Relaxed crystal structures

TiCu4Sn (F-43m), relaxed in r2SCAN+rVV10:
{"group": "F-43m", "cell": {"a": 6.926}, "sites": [["Ti", "4a", 0, 0, 0], ["Sn", "4c", 0.25, 0.25, 0.25], ["Cu", "16e", 0.6254, 0.6254, 0.6254]]}

ZrTiCu (I4mm), relaxed in r2SCAN+rVV10:
{"group": "I4mm", "cell": {"a": 3.065, "c": 10.885}, "sites": [["Cu", "2a", 0, 0, 0], ["Ti", "2a", 0, 0, 0.3659], ["Zr", "2a", 0, 0, 0.6791]]}

HfTiCu (I4mm), relaxed in r2SCAN+rVV10:
{"group": "I4mm", "cell": {"a": 3.047, "c": 10.775}, "sites": [["Cu", "2a", 0, 0, 0], ["Ti", "2a", 0, 0, 0.3577], ["Hf", "2a", 0, 0, 0.6734]]}

Ti2CuAl (P4/mmm), relaxed in HSE06:
{"group": "P4/mmm", "cell": {"a": 2.762, "c": 8.02}, "sites": [["Cu", "1a", 0, 0, 0], ["Al", "1b", 0, 0, 0.5], ["Ti", "2h", 0.5, 0.5, 0.2381]]}

Ti6Cu2Ag (I4/mmm), relaxed in r2SCAN+rVV10:
{"group": "I4/mmm", "cell": {"a": 2.921, "c": 33.052}, "sites": [["Ag", "2a", 0, 0, 0], ["Ti", "4e", 0, 0, 0.4385], ["Ti", "4e", 0, 0, 0.1182], ["Cu", "4e", 0, 0, 0.3304], ["Ti", "4e", 0, 0, 0.2214]]}

TiNbCu (I4mm), relaxed in r2SCAN+rVV10:
{"group": "I4mm", "cell": {"a": 2.752, "c": 12.209}, "sites": [["Cu", "2a", 0, 0, 0], ["Ti", "2a", 0, 0, 0.3468], ["Nb", "2a", 0, 0, 0.6623]]}

TiNiCu (I4mm), relaxed in r2SCAN+rVV10:
{"group": "I4mm", "cell": {"a": 3.091, "c": 7.847}, "sites": [["Cu", "2a", 0, 0, 0], ["Ti", "2a", 0, 0, 0.3247], ["Ni", "2a", 0, 0, 0.6669]]}

Hf2Ti2Cu (I4/mmm), relaxed in r2SCAN+rVV10:
{"group": "I4/mmm", "cell": {"a": 3.099, "c": 18.791}, "sites": [["Cu", "2a", 0, 0, 0], ["Hf", "4e", 0, 0, 0.407], ["Ti", "4e", 0, 0, 0.1981]]}

HfTiCu (P4/nmm), relaxed in r2SCAN+rVV10:
{"group": "P4/nmm", "origin": 2, "cell": {"a": 3.057, "c": 10.688}, "sites": [["Ti", "2c", 0.25, 0.25, 0.0822], ["Cu", "2c", 0.25, 0.25, 0.776], ["Hf", "2c", 0.25, 0.25, 0.3986]]}
